Relaxed structures from a DFT study of an adlayer of CH3C on Mo/Si-terminated tetragonal MoSi2(110)

They can include metastable forms and reference structures, such as a clean host or a free molecule. Learned potentials proposed many of the starting structures, and made any amorphous part.

A slab (C24H36Mo28Si56), relaxed in rev-vdW-DF2 with the first 42 atoms held:
144
Lattice="12.0174 0 0 -6.0044 10.4182 0 0 0 25" pbc="T T F"
Si 10.746 0.245 6
Mo 8.155 0.744 6
Si 5.564 1.243 6
Si 3.021 1.733 6
Mo 0.43 2.232 6
Si 9.857 2.732 6
Si 7.314 3.222 6
Mo 4.723 3.721 6
Si 2.132 4.22 6
Si -0.411 4.71 6
Mo -3.002 5.209 6
Si 6.424 5.708 6
Si 3.881 6.198 6
Mo 1.29 6.697 6
Si -1.301 7.197 6
Si -3.844 7.686 6
Mo 5.583 8.186 6
Si 2.992 8.685 6
Si 0.449 9.175 6
Mo -2.142 9.674 6
Si -4.733 10.173 6
Mo 0 0 8.274
Si 9.426 0.499 8.274
Si 6.884 0.989 8.274
Mo 4.293 1.488 8.274
Si 1.702 1.988 8.274
Si -0.841 2.477 8.274
Mo 8.585 2.977 8.274
Si 5.994 3.476 8.274
Si 3.451 3.966 8.274
Mo 0.86 4.465 8.274
Si -1.731 4.964 8.274
Si 7.744 5.454 8.274
Mo 5.153 5.953 8.274
Si 2.562 6.452 8.274
Si 0.019 6.942 8.274
Mo -2.572 7.441 8.274
Si 6.854 7.941 8.274
Si 4.312 8.431 8.274
Mo 1.721 8.93 8.274
Si -0.871 9.429 8.274
Si -3.413 9.919 8.274
Si 2.159 4.212 10.422
Si -0.443 4.718 10.416
Mo 8.187 0.73 10.526
Si 3.035 1.715 10.513
Mo 0.442 2.264 10.496
Si 9.827 2.714 10.523
Mo 4.702 3.729 10.518
Mo -2.982 5.214 10.517
Si 3.905 6.218 10.524
Mo 1.277 6.665 10.493
Si -1.318 7.236 10.527
Si 10.713 0.239 10.568
Si 6.429 5.686 10.635
Si -3.867 7.668 10.583
Mo 5.575 8.199 10.608
Si 3.002 8.691 10.57
Si 0.443 9.222 10.631
Mo -2.137 9.69 10.584
Si -4.722 10.161 10.561
Si 5.609 1.258 10.674
Si 7.31 3.215 10.659
Si 1.745 2.124 12.622
Si -0.838 2.644 12.59
Si 2.532 6.25 12.614
Si -0.022 6.717 12.6
Mo -0.016 0.062 12.732
Si 3.408 3.94 12.708
Si -1.679 4.952 12.732
Mo -2.532 7.373 12.703
Mo 4.236 1.596 12.768
Mo 8.671 3.136 12.803
Mo 5.057 5.816 12.776
Mo 1.724 8.832 12.774
Si -3.45 9.722 12.804
Mo 0.867 4.425 12.871
Si 9.154 0.512 12.961
Si 4.364 8.502 12.961
Si -0.9 9.519 13.037
Si 6.109 3.351 13.129
Si 7.689 5.569 13.109
Si 6.866 7.953 13.086
C 2.122 0.791 13.811
C 10.382 1.589 13.848
Si 6.666 0.992 13.856
C 3.328 7.28 13.889
C -0.351 7.959 13.861
C 4.623 3.873 14.12
C -2.822 5.293 14.145
C 6.452 6.488 14.249
C 5.693 9.166 14.232
C 1.998 10.163 14.335
C 5.055 0.387 14.436
C 7.318 2.625 14.426
C 0.878 4.331 14.711
C 2.022 1.032 15.297
C 10.49 1.968 15.309
C -0.346 7.638 15.335
C 3.117 6.99 15.36
H 10.217 3.019 15.461
H -0.025 6.6 15.494
H 1.034 1.419 15.563
H 2.753 1.78 15.627
C 4.369 3.787 15.598
C -2.568 5.373 15.625
H 3.45 5.978 15.613
H 2.052 7.051 15.612
H -0.5 1.87 15.682
C 6.485 6.438 15.745
C 5.788 9.3 15.716
H 3.301 3.907 15.813
H -1.503 5.245 15.846
H -1.344 7.745 15.777
C 2.31 9.994 15.803
H 2.184 0.126 15.889
C 4.741 0.089 15.891
C 7.341 2.805 15.931
H 0.322 8.291 15.905
H 3.378 9.784 15.945
H 9.855 1.361 15.957
H 4.677 2.813 15.999
H -2.856 6.353 16.032
H 3.641 7.686 16.021
H -5.197 9.096 16.043
H -2.041 9.739 16.015
H 5.564 10.322 16.048
H 6.786 5.434 16.073
H 6.995 3.803 16.236
C 0.901 4.24 16.179
H 4.903 4.551 16.178
H 8.9 4.62 16.2
H 5.514 6.643 16.216
H 7.221 7.127 16.186
H 5.148 8.617 16.287
H 1.774 9.15 16.261
H 8.076 0.462 16.407
H 4.397 0.975 16.448
H 6.672 2.095 16.446
H 8.339 2.677 16.373
H -0.371 10.144 16.423
H 1.453 3.35 16.523
H -0.116 4.167 16.599
H 1.385 5.125 16.625

A slab (C24H36Mo28Si56), relaxed in rev-vdW-DF2 with the first 42 atoms held:
144
Lattice="12.0174 0 0 -6.0044 10.4182 0 0 0 25" pbc="T T F"
Si 10.746 0.245 6
Mo 8.155 0.744 6
Si 5.564 1.243 6
Si 3.021 1.733 6
Mo 0.43 2.232 6
Si 9.857 2.732 6
Si 7.314 3.222 6
Mo 4.723 3.721 6
Si 2.132 4.22 6
Si -0.411 4.71 6
Mo -3.002 5.209 6
Si 6.424 5.708 6
Si 3.881 6.198 6
Mo 1.29 6.697 6
Si -1.301 7.197 6
Si -3.844 7.686 6
Mo 5.583 8.186 6
Si 2.992 8.685 6
Si 0.449 9.175 6
Mo -2.142 9.674 6
Si -4.733 10.173 6
Mo 0 0 8.274
Si 9.426 0.499 8.274
Si 6.884 0.989 8.274
Mo 4.293 1.488 8.274
Si 1.702 1.988 8.274
Si -0.841 2.477 8.274
Mo 8.585 2.977 8.274
Si 5.994 3.476 8.274
Si 3.451 3.966 8.274
Mo 0.86 4.465 8.274
Si -1.731 4.964 8.274
Si 7.744 5.454 8.274
Mo 5.153 5.953 8.274
Si 2.562 6.452 8.274
Si 0.019 6.942 8.274
Mo -2.572 7.441 8.274
Si 6.854 7.941 8.274
Si 4.312 8.431 8.274
Mo 1.721 8.93 8.274
Si -0.871 9.429 8.274
Si -3.413 9.919 8.274
Si 2.163 4.225 10.411
Si -0.427 4.712 10.416
Si 10.727 0.249 10.528
Mo 8.188 0.75 10.481
Si 3.029 1.697 10.505
Mo 0.435 2.264 10.493
Si 9.848 2.714 10.53
Mo 4.69 3.729 10.494
Mo -2.969 5.202 10.517
Si 3.902 6.228 10.533
Mo 1.292 6.676 10.507
Si -1.303 7.232 10.533
Mo 5.547 8.197 10.521
Si 3.005 8.705 10.565
Si 0.443 9.227 10.616
Mo -2.149 9.671 10.631
Si -4.73 10.115 10.63
Si 5.613 1.277 10.675
Si 7.302 3.225 10.665
Si 6.434 5.694 10.667
Si -3.887 7.655 10.673
Si 1.768 2.177 12.59
Si 2.562 6.29 12.634
Si -0.024 6.749 12.62
Mo -0.032 0.1 12.742
Si -0.795 2.605 12.673
Si 3.425 3.971 12.657
Si -1.65 4.924 12.673
Mo 1.734 8.973 12.735
Si 9.314 0.411 12.757
Mo 4.251 1.603 12.773
Mo 8.702 3.099 12.79
Mo 5.105 5.781 12.823
Mo -2.533 7.26 12.796
Mo 0.879 4.458 12.87
Si 4.475 8.482 12.879
Si -0.846 9.539 12.982
Si -3.556 9.722 13.011
Si 6.147 3.242 13.239
Si 7.669 5.47 13.226
Si 6.826 0.801 13.593
C 2.103 0.913 13.843
Si 6.881 7.754 13.789
C 10.267 1.567 13.852
C 3.298 7.422 13.856
C -0.345 8.005 13.873
C 4.592 3.774 14.097
C -2.768 5.147 14.136
C 5.733 9.157 14.275
C 5.153 0.46 14.357
C 7.403 2.405 14.391
C -3.483 8.393 14.369
C 6.431 6.136 14.53
C 0.836 4.412 14.711
C 1.877 1.157 15.312
C 3.094 7.264 15.344
C -0.044 7.886 15.344
C 10.343 1.613 15.356
H 1.073 1.885 15.462
C 4.143 3.854 15.532
H 2.378 6.455 15.542
C -2.374 5.177 15.585
H 0.439 6.926 15.554
H -0.677 1.35 15.72
H 10.115 2.611 15.743
H 3.294 3.185 15.706
H 0.648 8.677 15.673
C 5.387 9.211 15.747
H 1.614 0.238 15.841
H 9.633 0.92 15.822
H 2.763 1.56 15.811
H 3.8 4.866 15.78
H -1.709 6.025 15.795
H 2.693 8.177 15.81
C 4.973 0.511 15.851
C 7.515 2.474 15.899
H -1.814 4.278 15.869
H 4.025 7.019 15.865
C -3.294 8.398 15.868
H 4.324 9.447 15.889
C 6.379 5.833 16.01
H -0.936 7.963 15.975
H 4.003 0.151 16.202
H 5.043 1.549 16.199
H 8.277 3.183 16.243
C 0.779 4.349 16.18
H 6.635 4.788 16.227
H -3.146 7.38 16.249
H -2.43 8.979 16.201
H 7.76 1.496 16.346
H 4.919 3.592 16.262
H 8.786 5.25 16.266
H 5.584 8.264 16.268
H 5.941 9.994 16.284
H 6.569 2.783 16.371
H -4.163 8.805 16.408
H -0.258 10.365 16.397
H 0.188 3.482 16.521
H 5.39 6 16.463
H 1.785 4.258 16.619
H 0.306 5.247 16.609
H 7.081 6.46 16.582

A slab (C24H36Mo28Si56), relaxed in rev-vdW-DF2 with the first 42 atoms held:
144
Lattice="12.0174 0 0 -6.0044 10.4182 0 0 0 25" pbc="T T F"
Si 10.746 0.245 6
Mo 8.155 0.744 6
Si 5.564 1.243 6
Si 3.021 1.733 6
Mo 0.43 2.232 6
Si 9.857 2.732 6
Si 7.314 3.222 6
Mo 4.723 3.721 6
Si 2.132 4.22 6
Si -0.411 4.71 6
Mo -3.002 5.209 6
Si 6.424 5.708 6
Si 3.881 6.198 6
Mo 1.29 6.697 6
Si -1.301 7.197 6
Si -3.844 7.686 6
Mo 5.583 8.186 6
Si 2.992 8.685 6
Si 0.449 9.175 6
Mo -2.142 9.674 6
Si -4.733 10.173 6
Mo 0 0 8.274
Si 9.426 0.499 8.274
Si 6.884 0.989 8.274
Mo 4.293 1.488 8.274
Si 1.702 1.988 8.274
Si -0.841 2.477 8.274
Mo 8.585 2.977 8.274
Si 5.994 3.476 8.274
Si 3.451 3.966 8.274
Mo 0.86 4.465 8.274
Si -1.731 4.964 8.274
Si 7.744 5.454 8.274
Mo 5.153 5.953 8.274
Si 2.562 6.452 8.274
Si 0.019 6.942 8.274
Mo -2.572 7.441 8.274
Si 6.854 7.941 8.274
Si 4.312 8.431 8.274
Mo 1.721 8.93 8.274
Si -0.871 9.429 8.274
Si -3.413 9.919 8.274
Si 2.168 4.224 10.421
Si -0.436 4.706 10.414
Si 10.739 0.238 10.536
Si 5.582 1.237 10.528
Si 3.033 1.716 10.533
Mo 0.448 2.272 10.506
Si 9.832 2.704 10.547
Mo 4.725 3.701 10.545
Mo -2.973 5.178 10.52
Si 3.901 6.234 10.524
Mo 1.285 6.653 10.501
Si -1.326 7.211 10.529
Mo 5.551 8.203 10.516
Mo 8.144 0.733 10.584
Si 7.326 3.24 10.561
Si 3.025 8.69 10.568
Si 0.445 9.16 10.561
Mo -2.148 9.702 10.624
Si 6.448 5.739 10.666
Si -3.886 7.652 10.713
Si -4.729 10.1 10.652
Si 1.749 2.197 12.627
Si 2.589 6.344 12.635
Si -0.027 6.779 12.621
Si -0.772 2.649 12.653
Mo 8.644 3.025 12.736
Si 3.421 4.001 12.724
Si -1.662 4.941 12.709
Mo 1.729 8.934 12.716
Mo -0.024 0.108 12.757
Si 6.099 3.458 12.832
Mo 5.087 5.826 12.772
Mo -2.531 7.269 12.787
Si -0.773 9.536 12.764
Si 9.378 0.433 12.895
Mo 0.896 4.491 12.893
Si 4.601 8.438 12.941
Si 6.894 1.034 12.959
Mo 4.317 1.401 13.064
Si -3.52 9.773 13.098
Si 7.659 5.414 13.265
C -0.37 8.096 13.838
C 1.894 0.935 13.901
C 10.411 1.61 13.894
C 3.302 7.489 13.876
Si 7.017 7.723 13.899
C 4.658 3.635 14.045
C 7.909 0.032 14.189
C -2.781 5.023 14.155
C 5.83 9.109 14.288
C -3.396 8.455 14.424
C 6.466 6.116 14.545
C 0.947 4.546 14.733
C 4.786 1.014 14.797
C -0.202 7.811 15.312
C 1.773 1.29 15.361
C 10.395 1.97 15.361
C 3.212 7.243 15.365
H -0.957 2.823 15.538
C 4.443 3.824 15.519
H 0.821 7.485 15.526
H 0.722 1.431 15.636
H 2.276 2.24 15.576
C -2.52 5 15.635
H 2.585 6.367 15.571
H -0.873 7.006 15.64
C 8.024 0.068 15.677
H 9.394 2.275 15.695
H 4.167 4.862 15.733
H 4.199 7.05 15.796
C 5.586 9.241 15.774
H 3.628 3.192 15.891
H -1.458 4.83 15.851
H 2.778 8.09 15.913
C -3.056 8.646 15.884
H -0.411 8.678 15.947
H 2.195 0.527 16.022
H 10.714 1.147 16.014
C 6.512 5.852 16.046
H -2.287 9.411 16.028
H 4.533 9.472 15.985
H 3.026 10.206 16.021
H 7.812 1.055 16.114
H 5.329 3.596 16.122
H -2.808 5.947 16.108
H 1.334 9.763 16.145
C 5.08 0.965 16.226
H 8.928 4.213 16.153
C 1.02 4.563 16.203
H 6.179 10.049 16.224
H 6.825 4.823 16.284
H 5.816 8.323 16.337
H -2.68 7.731 16.364
H 5.87 1.688 16.491
H 7.238 6.516 16.541
H -3.935 8.959 16.472
H 0.506 3.692 16.643
H 2.064 4.535 16.555
H 0.553 5.472 16.618
H 5.555 6.008 16.57
H -0.572 10.396 16.56
H 4.183 1.212 16.821

A slab (C26H39Mo28Si56), relaxed in rev-vdW-DF2 with the first 42 atoms held:
149
Lattice="12.0174 0 0 -6.0044 10.4182 0 0 0 25" pbc="T T F"
Si 10.746 0.245 6
Mo 8.155 0.744 6
Si 5.564 1.243 6
Si 3.021 1.733 6
Mo 0.43 2.232 6
Si 9.857 2.732 6
Si 7.314 3.222 6
Mo 4.723 3.721 6
Si 2.132 4.22 6
Si -0.411 4.71 6
Mo -3.002 5.209 6
Si 6.424 5.708 6
Si 3.881 6.198 6
Mo 1.29 6.697 6
Si -1.301 7.197 6
Si -3.844 7.686 6
Mo 5.583 8.186 6
Si 2.992 8.685 6
Si 0.449 9.175 6
Mo -2.142 9.674 6
Si -4.733 10.173 6
Mo 0 0 8.274
Si 9.426 0.499 8.274
Si 6.884 0.989 8.274
Mo 4.293 1.488 8.274
Si 1.702 1.988 8.274
Si -0.841 2.477 8.274
Mo 8.585 2.977 8.274
Si 5.994 3.476 8.274
Si 3.451 3.966 8.274
Mo 0.86 4.465 8.274
Si -1.731 4.964 8.274
Si 7.744 5.454 8.274
Mo 5.153 5.953 8.274
Si 2.562 6.452 8.274
Si 0.019 6.942 8.274
Mo -2.572 7.441 8.274
Si 6.854 7.941 8.274
Si 4.312 8.431 8.274
Mo 1.721 8.93 8.274
Si -0.871 9.429 8.274
Si -3.413 9.919 8.274
Si 2.157 4.217 10.407
Si -0.439 4.713 10.409
Mo 8.186 0.732 10.525
Si 3.029 1.695 10.51
Mo 0.434 2.263 10.483
Si 9.831 2.706 10.522
Mo 4.695 3.726 10.506
Mo -2.974 5.203 10.509
Si 3.904 6.223 10.519
Mo 1.286 6.666 10.482
Si -1.31 7.235 10.512
Mo 5.553 8.196 10.528
Si 10.719 0.233 10.556
Si 3.018 8.694 10.554
Si 0.448 9.226 10.631
Mo -2.142 9.675 10.648
Si -4.729 10.123 10.625
Si 5.608 1.268 10.679
Si 7.306 3.225 10.66
Si 6.434 5.704 10.66
Si -3.886 7.663 10.676
Si 1.748 2.189 12.58
Si -0.82 2.632 12.598
Si 2.533 6.288 12.601
Si -0.028 6.748 12.576
Si 3.395 3.981 12.657
Si -1.67 4.946 12.673
Mo -0.029 0.087 12.758
Mo 4.237 1.635 12.777
Mo 8.675 3.13 12.802
Mo 5.058 5.796 12.794
Mo -2.513 7.295 12.778
Mo 1.755 8.832 12.761
Si 9.226 0.473 12.926
Mo 0.859 4.463 12.857
Si 4.5 8.452 12.926
Si -0.808 9.569 13.019
Si -3.459 9.793 13.031
Si 6.108 3.378 13.165
Si 7.645 5.548 13.179
Si 6.98 7.891 13.719
C 2.032 0.944 13.848
Si 6.768 1.047 13.763
C 10.365 1.6 13.862
C 3.373 7.308 13.858
C -0.337 7.996 13.852
C 4.556 3.776 14.097
C -2.815 5.159 14.111
C 5.712 9.178 14.303
C 2.015 10.167 14.317
C 5.132 0.469 14.39
C 6.409 6.265 14.429
C -3.416 8.472 14.386
C 7.317 2.677 14.456
C 0.856 4.462 14.702
C 1.834 1.218 15.316
C 10.513 1.944 15.323
C 3.215 6.987 15.325
C -0.131 7.713 15.315
H -0.827 2.802 15.423
H 0.282 6.705 15.441
H 0.827 1.601 15.502
C 4.173 3.715 15.545
H 3.389 5.922 15.505
H 3.095 3.889 15.646
C -2.457 5.207 15.569
H 2.534 1.976 15.681
H -1.639 5.915 15.739
H 2.2 7.202 15.673
H 9.559 2.238 15.766
H 0.569 8.416 15.774
C 5.507 9.294 15.789
C 2.218 10.053 15.809
H 1.968 0.32 15.925
C 4.94 0.437 15.89
H 10.925 1.133 15.93
H -2.115 4.235 15.941
C 6.345 6.08 15.927
H -1.06 7.762 15.888
C -3.226 8.481 15.887
H 4.378 2.733 15.982
C 7.375 2.856 15.957
H 3.906 7.545 15.96
H 4.476 9.579 16.016
H 2.541 9.058 16.132
H 8.95 0.36 16.193
H 3.911 0.594 16.225
C 0.858 4.463 16.177
H 4.678 4.458 16.171
H 6.583 5.05 16.212
H 8.726 5.521 16.206
H -2.409 9.114 16.232
H 6.149 10.066 16.235
H 8.046 3.657 16.279
H -3.024 7.473 16.271
H 5.708 8.363 16.334
H -0.719 9.913 16.34
H 1.283 10.264 16.348
H 5.541 1.224 16.37
H 6.384 3.087 16.378
H 5.357 6.298 16.354
H -4.127 8.83 16.417
H 7.707 1.949 16.48
H 7.061 6.721 16.462
H 1.127 3.474 16.582
H -0.131 4.726 16.584
H 1.582 5.191 16.578

A slab (C26H39Mo28Si56), relaxed in rev-vdW-DF2 with the first 42 atoms held:
149
Lattice="12.0174 0 0 -6.0044 10.4182 0 0 0 25" pbc="T T F"
Si 10.746 0.245 6
Mo 8.155 0.744 6
Si 5.564 1.243 6
Si 3.021 1.733 6
Mo 0.43 2.232 6
Si 9.857 2.732 6
Si 7.314 3.222 6
Mo 4.723 3.721 6
Si 2.132 4.22 6
Si -0.411 4.71 6
Mo -3.002 5.209 6
Si 6.424 5.708 6
Si 3.881 6.198 6
Mo 1.29 6.697 6
Si -1.301 7.197 6
Si -3.844 7.686 6
Mo 5.583 8.186 6
Si 2.992 8.685 6
Si 0.449 9.175 6
Mo -2.142 9.674 6
Si -4.733 10.173 6
Mo 0 0 8.274
Si 9.426 0.499 8.274
Si 6.884 0.989 8.274
Mo 4.293 1.488 8.274
Si 1.702 1.988 8.274
Si -0.841 2.477 8.274
Mo 8.585 2.977 8.274
Si 5.994 3.476 8.274
Si 3.451 3.966 8.274
Mo 0.86 4.465 8.274
Si -1.731 4.964 8.274
Si 7.744 5.454 8.274
Mo 5.153 5.953 8.274
Si 2.562 6.452 8.274
Si 0.019 6.942 8.274
Mo -2.572 7.441 8.274
Si 6.854 7.941 8.274
Si 4.312 8.431 8.274
Mo 1.721 8.93 8.274
Si -0.871 9.429 8.274
Si -3.413 9.919 8.274
Si 2.16 4.217 10.409
Si -0.437 4.713 10.407
Mo 8.185 0.733 10.527
Si 3.031 1.695 10.512
Mo 0.434 2.263 10.483
Si 9.834 2.707 10.519
Mo 4.694 3.727 10.508
Mo -2.974 5.204 10.506
Si 3.907 6.223 10.522
Mo 1.287 6.667 10.482
Si -1.308 7.235 10.509
Mo 5.553 8.198 10.526
Si 10.72 0.235 10.555
Si 3.019 8.696 10.555
Si 0.446 9.225 10.626
Mo -2.141 9.673 10.649
Si -4.731 10.123 10.63
Si 5.607 1.266 10.677
Si 7.303 3.226 10.661
Si 6.432 5.705 10.66
Si -3.887 7.663 10.678
Si 1.748 2.182 12.577
Si -0.813 2.642 12.601
Si 2.54 6.297 12.597
Si -0.027 6.74 12.579
Si 3.39 3.984 12.674
Si -1.675 4.949 12.658
Mo -0.034 0.092 12.763
Mo 4.234 1.636 12.779
Mo 8.679 3.134 12.794
Mo 5.06 5.801 12.801
Mo -2.514 7.295 12.774
Mo 1.751 8.839 12.758
Si 9.235 0.479 12.926
Mo 0.861 4.466 12.856
Si 4.505 8.457 12.926
Si -0.821 9.554 13.031
Si -3.47 9.783 13.02
Si 6.092 3.384 13.182
Si 7.631 5.555 13.162
Si 6.757 1.042 13.723
Si 6.971 7.893 13.753
C -0.307 7.985 13.848
C 2.053 0.935 13.852
C 10.37 1.617 13.857
C 3.371 7.327 13.864
C 4.533 3.774 14.113
C -2.837 5.153 14.096
C 5.712 9.181 14.32
C 2.019 10.17 14.3
C 5.136 0.457 14.386
C 7.326 2.668 14.433
C 6.42 6.261 14.448
C -3.41 8.463 14.388
C 0.864 4.467 14.702
C 1.851 1.216 15.316
C 10.524 1.938 15.324
C 3.225 6.982 15.325
C -0.114 7.707 15.315
H 1.435 2.222 15.445
H 2.549 6.122 15.424
H -1.667 3.003 15.505
C -2.454 5.211 15.545
H 0.893 7.323 15.504
C 4.177 3.722 15.572
H -1.378 5.03 15.646
H -0.48 1.721 15.675
H 3.358 3.016 15.741
H -0.815 6.949 15.677
H 1.154 0.511 15.778
H 4.179 6.69 15.767
C 5.514 9.291 15.812
C 2.225 10.052 15.786
C 4.946 0.446 15.888
H 2.781 1.168 15.886
C 7.391 2.85 15.932
H 3.84 4.695 15.946
C 6.366 6.078 15.948
H 2.81 7.791 15.934
C -3.22 8.489 15.889
H -0.25 8.603 15.926
H 9.83 1.38 15.956
H -2.654 6.194 15.982
H 3.256 9.763 16.012
H 5.193 10.286 16.14
H 5.014 3.406 16.206
H 7.151 3.879 16.22
C 0.862 4.464 16.178
H 9.054 4.471 16.17
H -2.19 8.333 16.223
H 4.787 8.565 16.197
H 1.582 9.28 16.231
H -1.877 10.232 16.23
H 8.032 0.563 16.333
H 4.745 1.453 16.274
H 5.694 5.277 16.266
H 6.451 9.079 16.346
H -3.565 9.43 16.34
H 5.845 0.094 16.418
H 8.38 2.632 16.357
H 7.356 5.843 16.367
H -3.82 7.701 16.366
H 6.678 2.206 16.465
H 6.035 6.983 16.475
H 0.141 3.732 16.578
H 1.852 4.204 16.584
H 0.589 5.452 16.583

A slab (C26H39Mo28Si56), relaxed in rev-vdW-DF2 with the first 42 atoms held:
149
Lattice="12.0174 0 0 -6.0044 10.4182 0 0 0 25" pbc="T T F"
Si 10.746 0.245 6
Mo 8.155 0.744 6
Si 5.564 1.243 6
Si 3.021 1.733 6
Mo 0.43 2.232 6
Si 9.857 2.732 6
Si 7.314 3.222 6
Mo 4.723 3.721 6
Si 2.132 4.22 6
Si -0.411 4.71 6
Mo -3.002 5.209 6
Si 6.424 5.708 6
Si 3.881 6.198 6
Mo 1.29 6.697 6
Si -1.301 7.197 6
Si -3.844 7.686 6
Mo 5.583 8.186 6
Si 2.992 8.685 6
Si 0.449 9.175 6
Mo -2.142 9.674 6
Si -4.733 10.173 6
Mo 0 0 8.274
Si 9.426 0.499 8.274
Si 6.884 0.989 8.274
Mo 4.293 1.488 8.274
Si 1.702 1.988 8.274
Si -0.841 2.477 8.274
Mo 8.585 2.977 8.274
Si 5.994 3.476 8.274
Si 3.451 3.966 8.274
Mo 0.86 4.465 8.274
Si -1.731 4.964 8.274
Si 7.744 5.454 8.274
Mo 5.153 5.953 8.274
Si 2.562 6.452 8.274
Si 0.019 6.942 8.274
Mo -2.572 7.441 8.274
Si 6.854 7.941 8.274
Si 4.312 8.431 8.274
Mo 1.721 8.93 8.274
Si -0.871 9.429 8.274
Si -3.413 9.919 8.274
Si 2.158 4.218 10.406
Si -0.439 4.714 10.409
Mo 8.185 0.732 10.526
Si 3.03 1.695 10.509
Mo 0.434 2.263 10.482
Si 9.832 2.707 10.522
Mo 4.696 3.727 10.505
Mo -2.974 5.204 10.509
Si 3.905 6.224 10.52
Mo 1.287 6.667 10.483
Si -1.31 7.236 10.512
Mo 5.553 8.197 10.527
Si 10.719 0.234 10.555
Si 3.018 8.696 10.555
Si 0.448 9.227 10.632
Mo -2.142 9.675 10.65
Si -4.729 10.123 10.626
Si 5.608 1.268 10.678
Si 7.307 3.226 10.659
Si 6.436 5.705 10.662
Si -3.886 7.664 10.677
Si 1.749 2.191 12.577
Si -0.818 2.634 12.598
Si 2.535 6.29 12.603
Si -0.027 6.749 12.577
Si 3.396 3.983 12.657
Si -1.668 4.947 12.674
Mo -0.03 0.091 12.758
Mo 4.236 1.637 12.774
Mo 8.678 3.131 12.801
Mo 5.06 5.797 12.795
Mo -2.512 7.296 12.778
Mo 1.756 8.837 12.764
Si 9.231 0.474 12.927
Mo 0.861 4.465 12.857
Si 4.505 8.452 12.926
Si -0.814 9.566 13.022
Si -3.461 9.796 13.029
Si 6.108 3.378 13.16
Si 7.647 5.548 13.183
Si 6.98 7.889 13.723
C 2.029 0.946 13.846
Si 6.768 1.041 13.757
C 10.366 1.604 13.864
C 3.373 7.312 13.859
C -0.328 7.997 13.852
C 4.558 3.777 14.095
C -2.812 5.16 14.113
C 5.716 9.181 14.302
C 2.021 10.169 14.319
C 5.131 0.468 14.388
C 7.32 2.673 14.448
C 6.412 6.264 14.434
C -3.414 8.474 14.383
C 0.859 4.462 14.702
C 1.836 1.224 15.313
C 10.515 1.948 15.325
C 3.22 6.993 15.327
C -0.126 7.712 15.315
H -0.824 2.804 15.426
H 0.289 6.706 15.442
H 0.827 1.602 15.503
C 4.177 3.721 15.544
H 3.396 5.929 15.51
H 3.102 3.91 15.647
C -2.453 5.209 15.571
H 2.533 1.988 15.673
H -1.633 5.914 15.739
H 2.206 7.209 15.678
H 9.561 2.243 15.768
H 0.572 8.416 15.778
C 5.514 9.299 15.788
C 2.223 10.057 15.81
H 1.978 0.33 15.925
C 4.941 0.442 15.889
H 10.926 1.136 15.931
C 7.375 2.855 15.949
H -2.114 4.236 15.943
C 6.35 6.082 15.933
H -1.056 7.76 15.886
C -3.222 8.485 15.884
H 4.37 2.736 15.98
H 3.914 7.554 15.957
H 4.484 9.586 16.019
H 2.545 9.062 16.135
H 8.954 0.365 16.195
H 3.911 0.595 16.224
C 0.861 4.464 16.178
H 4.694 4.456 16.168
H 6.592 5.053 16.22
H 8.73 5.525 16.208
H -2.399 9.111 16.225
H 6.158 10.07 16.233
H 8.047 3.656 16.268
H -3.026 7.476 16.269
H 5.714 8.368 16.334
H -0.714 9.92 16.34
H 1.287 10.268 16.348
H 5.54 1.232 16.366
H 6.385 3.087 16.369
H 5.362 6.298 16.361
H -4.119 8.841 16.415
H 7.707 1.949 16.473
H 7.066 6.725 16.465
H 1.14 3.477 16.583
H -0.13 4.718 16.584
H 1.578 5.2 16.578
